Relaxed structures: F-43m ZnTe(110) on Cmc21 Si2N2O(100)

4 cells of ZnTe(110) on 4 of Si2N2O(100), with [1-1-2] along [01-1]; the film is strained by +4.3% and −2.5% in the plane and −0.6% along its normal. The learned potential PET-MAD placed the film on the substrate, for up to three pairs of terminations. DFT then relaxed up to 6 Å on each side of the interface, with the rest of the substrate held and the rest of the film rigid, and the same atoms of each slab alone.

The strained slab of F-43m ZnTe(110) alone (36 Te and 36 Zn atoms), relaxed in r2SCAN+rVV10:
72
Lattice="4.8488 5.4893 0 -9.6977 10.9786 0 0 0 30.72" pbc="T T F"
Te -1.382 2.478 6.653
Te -2.593 6.596 6.653
Te -3.805 10.712 6.652
Te -5.018 14.828 6.652
Zn -3.167 4.196 7.382
Zn 2.894 5.566 7.383
Zn -4.379 8.312 7.381
Zn -5.593 12.427 7.381
Zn -0.009 2.734 8.883
Zn -1.221 6.851 8.884
Zn -2.433 10.968 8.883
Zn -3.646 15.086 8.882
Te 0.892 5.194 8.98
Te -6.383 7.938 8.98
Te -0.32 9.31 8.98
Te -7.593 12.056 8.98
Te -1.513 2.457 11.074
Zn -3.621 4.109 11.112
Zn 2.44 5.482 11.112
Te -2.725 6.573 11.074
Zn -4.833 8.226 11.111
Te -3.937 10.69 11.073
Zn -6.045 12.343 11.111
Te -5.149 14.807 11.073
Zn -0.001 2.736 13.222
Te 0.894 5.196 13.221
Zn -1.213 6.853 13.222
Te -6.379 7.941 13.221
Te -0.318 9.313 13.221
Zn -2.425 10.97 13.222
Te -7.591 12.058 13.221
Zn -3.637 15.087 13.222
Te -1.53 2.452 15.359
Zn 2.424 5.481 15.359
Te -2.742 6.569 15.359
Zn -4.849 8.225 15.359
Zn 1.212 9.598 15.359
Te -3.954 10.686 15.359
Zn -6.062 12.342 15.359
Te -5.167 14.803 15.359
Zn -0.001 2.736 17.497
Te 0.894 5.196 17.496
Zn -1.213 6.853 17.497
Te -6.379 7.941 17.496
Te -0.318 9.313 17.496
Zn -2.425 10.97 17.497
Te -7.591 12.058 17.496
Zn -3.637 15.087 17.497
Te -1.517 2.452 19.645
Zn -3.626 4.106 19.606
Zn 2.435 5.478 19.606
Te -2.729 6.569 19.645
Zn -4.838 8.223 19.606
Te -3.941 10.686 19.645
Zn -6.051 12.339 19.606
Te -5.153 14.803 19.645
Te 0.887 5.183 21.739
Te -6.386 7.928 21.739
Te -0.325 9.3 21.739
Te -7.598 12.045 21.739
Zn -0.015 2.723 21.839
Zn -1.227 6.84 21.839
Zn -2.439 10.957 21.839
Zn -3.651 15.074 21.839
Zn -3.179 4.189 23.34
Zn 2.883 5.562 23.34
Zn -4.391 8.306 23.34
Zn -5.603 12.423 23.34
Te -1.39 2.473 24.069
Te -2.603 6.59 24.069
Te -3.815 10.707 24.069
Te -5.027 14.824 24.069
